Relaxed structures: InAs0.375P0.625/InAs0.9375P0.0625 on In0.875Al0.125As(110)

Each layer is strained to the substrate's lattice, and an alloy is one quasirandom cell.

Bulk InAs0.375P0.625, strained in its (110) plane (InAs0.375P0.625), relaxed in r2SCAN+rVV10:
{"group": "Pm", "cell": {"a": 8.356, "b": 8.533, "c": 12.068, "beta": 90.0}, "sites": [["As", "1a", 0.1227, 0, 0.3781], ["As", "1a", 0.6263, 0, 0.8738], ["As", "1a", 0.6275, 0, 0.3779], ["As", "1b", 0.6272, 0.5, 0.3777], ["As", "2c", 0.3733, 0.2519, 0.1235], ["In", "1a", 0.3692, 0, 0.7471], ["In", "1a", 0.3748, 0, 0.2494], ["In", "1a", 0.8754, 0, 0.2431], ["In", "1a", 0.8804, 0, 0.7456], ["In", "1b", 0.3692, 0.5, 0.2534], ["In", "1b", 0.3747, 0.5, 0.751], ["In", "1b", 0.8753, 0.5, 0.7494], ["In", "1b", 0.8807, 0.5, 0.2471], ["In", "2c", 0.1199, 0.2503, 0.9941], ["In", "2c", 0.1242, 0.2556, 0.5025], ["In", "2c", 0.6256, 0.2503, 0.5064], ["In", "2c", 0.6303, 0.2557, 0.998], ["P", "1a", 0.1234, 0, 0.8738], ["P", "1b", 0.1226, 0.5, 0.3779], ["P", "1b", 0.1235, 0.5, 0.8736], ["P", "1b", 0.6265, 0.5, 0.8734], ["P", "2c", 0.3731, 0.2518, 0.6279], ["P", "2c", 0.8768, 0.2517, 0.6278], ["P", "2c", 0.877, 0.2518, 0.1237]]}

Bulk InAs0.9375P0.0625, strained in its (110) plane (InAs0.9375P0.0625), relaxed in r2SCAN+rVV10:
{"group": "Pmm2", "cell": {"a": 8.533, "b": 8.629, "c": 12.068}, "sites": [["As", "1a", 0, 0, 0.6255], ["As", "1b", 0, 0.5, 0.1259], ["As", "1b", 0, 0.5, 0.6255], ["As", "1c", 0.5, 0, 0.1251], ["As", "1c", 0.5, 0, 0.6255], ["As", "1d", 0.5, 0.5, 0.1255], ["As", "1d", 0.5, 0.5, 0.6254], ["As", "4i", 0.2488, 0.2493, 0.3743], ["As", "4i", 0.2493, 0.2489, 0.8766], ["In", "2e", 0.2448, 0, 0.0028], ["In", "2e", 0.25, 0, 0.4993], ["In", "2f", 0.2493, 0.5, 0.4985], ["In", "2f", 0.2496, 0.5, 0.9996], ["In", "2g", 0, 0.2448, 0.2463], ["In", "2g", 0, 0.25, 0.7497], ["In", "2h", 0.5, 0.2493, 0.7505], ["In", "2h", 0.5, 0.2496, 0.2495], ["P", "1a", 0, 0, 0.1254]]}

A superlattice of the two layers (42 As, 64 In and 22 P atoms), relaxed in r2SCAN:
128
Lattice="8.5334 0 0 0 12.068 0 0 0 33.9695" pbc="T T T"
As 2.133 4.565 1.019
P 6.4 4.56 1.025
P 2.133 10.535 1.028
P 6.4 10.532 1.024
In 4.269 11.972 1.026
In 8.531 11.972 1.026
In 4.317 6.053 1.071
In 8.483 6.053 1.071
As 4.283 1.483 3.125
As 8.517 1.483 3.125
In 2.133 2.996 3.12
In 6.4 3.045 3.077
P 4.281 7.572 3.136
P 8.519 7.572 3.136
In 2.133 9.003 3.081
In 6.4 9.049 3.124
As 2.133 4.547 5.237
As 6.4 4.546 5.236
In 4.269 6.097 5.236
In 8.531 6.097 5.236
As 2.133 10.539 5.227
P 6.4 10.531 5.231
In 4.317 12.034 5.271
In 8.483 12.034 5.271
P 4.282 1.484 7.334
P 8.518 1.484 7.334
In 2.133 2.922 7.315
P 4.281 7.568 7.331
P 8.519 7.568 7.331
In 6.4 9.034 7.313
In 6.4 2.969 7.355
In 2.133 8.99 7.352
As 2.133 4.55 9.387
P 6.4 4.55 9.377
In 4.314 6.052 9.397
In 8.486 6.052 9.397
P 2.133 10.537 9.384
P 6.4 10.537 9.388
In 4.268 11.988 9.366
In 8.532 11.988 9.366
In 6.4 3.045 11.437
In 2.133 9.007 11.437
As 4.284 1.478 11.487
As 8.516 1.478 11.487
In 2.133 2.996 11.497
P 4.282 7.571 11.473
P 8.518 7.571 11.473
In 6.4 9.054 11.486
As 2.133 4.557 13.604
As 6.4 4.555 13.584
In 4.268 6.1 13.579
In 8.532 6.1 13.579
As 2.133 10.535 13.584
P 6.4 10.526 13.599
In 4.314 12.027 13.637
In 8.486 12.027 13.637
P 4.274 1.503 15.68
P 8.526 1.503 15.68
In 2.133 2.942 15.682
In 6.4 2.956 15.679
P 4.274 7.558 15.68
P 8.526 7.558 15.68
In 2.133 8.978 15.696
In 6.4 9.009 15.667
In 4.269 0.028 17.766
In 8.531 0.028 17.766
As 2.133 4.521 17.796
As 6.4 4.524 17.791
In 4.271 6.062 17.756
In 8.529 6.062 17.756
As 2.133 10.565 17.793
As 6.4 10.561 17.798
As 4.273 1.498 19.948
As 8.527 1.498 19.948
As 4.277 7.556 19.934
As 8.523 7.556 19.934
In 2.133 3.025 19.962
In 6.4 3.034 19.953
In 2.133 9.07 19.953
In 6.4 9.107 19.995
As 2.133 4.532 22.109
As 6.4 4.532 22.109
In 0 6.055 22.094
In 4.267 6.055 22.094
As 2.133 10.567 22.109
P 6.4 10.564 22.108
In 4.31 12.046 22.098
In 8.49 12.046 22.098
As 4.273 1.499 24.247
As 8.527 1.499 24.247
As 4.277 7.559 24.25
As 8.523 7.559 24.25
In 6.4 9.103 24.219
In 2.133 3.021 24.255
In 6.4 3.031 24.264
In 2.133 9.065 24.262
In 4.27 0.013 26.413
In 8.53 0.013 26.413
As 2.133 4.533 26.414
As 6.4 4.53 26.423
In 4.273 6.062 26.416
In 8.527 6.062 26.416
As 2.133 10.561 26.423
As 6.4 10.555 26.42
As 4.272 1.503 28.574
As 8.528 1.503 28.574
In 2.133 3.024 28.574
In 6.4 3.033 28.583
As 4.276 7.557 28.584
As 8.524 7.557 28.584
In 2.133 9.067 28.587
In 6.4 9.101 28.622
As 2.133 4.523 30.728
In 0 6.052 30.739
In 4.267 6.052 30.739
As 2.133 10.572 30.741
P 6.4 10.569 30.728
In 4.313 12.053 30.722
In 8.487 12.053 30.722
As 6.4 4.523 30.75
As 4.282 1.482 32.886
As 8.518 1.482 32.886
In 2.133 3.003 32.873
In 6.4 3.045 32.928
As 4.283 7.57 32.886
As 8.517 7.57 32.886
In 2.133 9.076 32.905
In 6.4 9.125 32.853
